Relaxed structures: P63/mmc Sr(0001) on Imm2 Cu2SnTe3(101)

3 cells of Sr(0001) on 1 of Cu2SnTe3(101), with [01-10] along [10-1]; the film is strained by +0.7% and +0.5% in the plane and −0.2% along its normal. The learned potential PET-MAD placed the film on the substrate, for up to three pairs of terminations. DFT then relaxed up to 6 Å on each side of the interface, with the rest of the substrate held and the rest of the film rigid, and the same atoms of each slab alone.

The interface (8 Cu, 4 Sn, 12 Sr and 12 Te atoms), relaxed in r2SCAN+rVV10:
36
Lattice="7.4419 0 0 -3.7209 6.4596 0 0 0 38.4" pbc="T T F"
Te 3.774 2.288 7.182
Te 0.053 4.161 7.181
Te 3.505 6.458 7.189
Sn -1.279 6.457 7.954
Cu 6.175 2.157 8.096
Cu 2.454 4.296 8.092
Te -1.174 2.322 10.667
Te 2.547 4.136 10.662
Te 2.288 0.002 10.854
Sn 5.033 0 11.537
Cu 1.179 2.2 11.633
Cu 4.9 4.259 11.633
Te 1.366 2.326 14.179
Te -2.355 4.134 14.179
Te 4.815 0 14.434
Sn 0.139 0 15.075
Cu 3.727 2.214 15.107
Cu 0.005 4.246 15.108
Te 3.702 2.35 17.727
Te -0.02 4.131 17.731
Te 7.151 0.013 18.026
Cu 2.332 4.284 18.748
Sn 2.495 0.013 18.811
Cu 6.051 2.2 18.755
Sr 1.051 2.303 20.737
Sr 4.773 4.184 20.734
Sr 5.031 0.012 20.871
Sr 2.386 0.015 24.28
Sr 6.108 2.18 24.33
Sr 2.389 4.306 24.329
Sr 4.84 0.02 27.823
Sr 1.119 2.174 27.823
Sr 4.84 4.327 27.823
Sr 2.359 0.023 31.267
Sr 6.08 2.176 31.267
Sr 2.359 4.329 31.267

The slab of Imm2 Cu2SnTe3(101) alone (8 Cu, 4 Sn and 12 Te atoms), relaxed in r2SCAN+rVV10:
24
Lattice="7.4419 0 0 -3.7209 6.4596 0 0 0 25.6" pbc="T T F"
Te 3.774 2.288 6.772
Te 0.053 4.161 6.77
Te 3.505 6.458 6.778
Sn -1.279 6.457 7.543
Cu 6.175 2.157 7.686
Cu 2.454 4.296 7.681
Te -1.174 2.322 10.256
Te 2.547 4.136 10.252
Te 2.288 0.002 10.444
Sn 5.033 0 11.127
Cu 1.179 2.2 11.222
Cu 4.9 4.259 11.222
Te 1.366 2.326 13.768
Te -2.355 4.134 13.768
Te 4.813 0.002 13.976
Sn 0.148 0 14.695
Cu 0.01 4.268 14.746
Cu 3.73 2.199 14.752
Te 3.729 2.157 17.307
Te 0 4.305 17.303
Te 3.69 6.455 17.517
Cu -1.248 2.175 17.58
Cu 2.463 4.272 17.577
Sn -1.118 6.454 18.844

The strained slab of P63/mmc Sr(0001) alone (12 Sr atoms), relaxed in r2SCAN+rVV10:
12
Lattice="7.4419 0 0 -3.7209 6.4596 0 0 0 24" pbc="T T F"
Sr 4.852 0.017 6.804
Sr 1.131 2.171 6.804
Sr 4.852 4.324 6.804
Sr 2.364 0.007 10.246
Sr 6.084 2.16 10.246
Sr 2.364 4.314 10.246
Sr 4.85 0.012 13.752
Sr 1.129 2.165 13.752
Sr 4.85 4.319 13.752
Sr 2.369 0.015 17.196
Sr 6.09 2.168 17.196
Sr 2.369 4.321 17.196
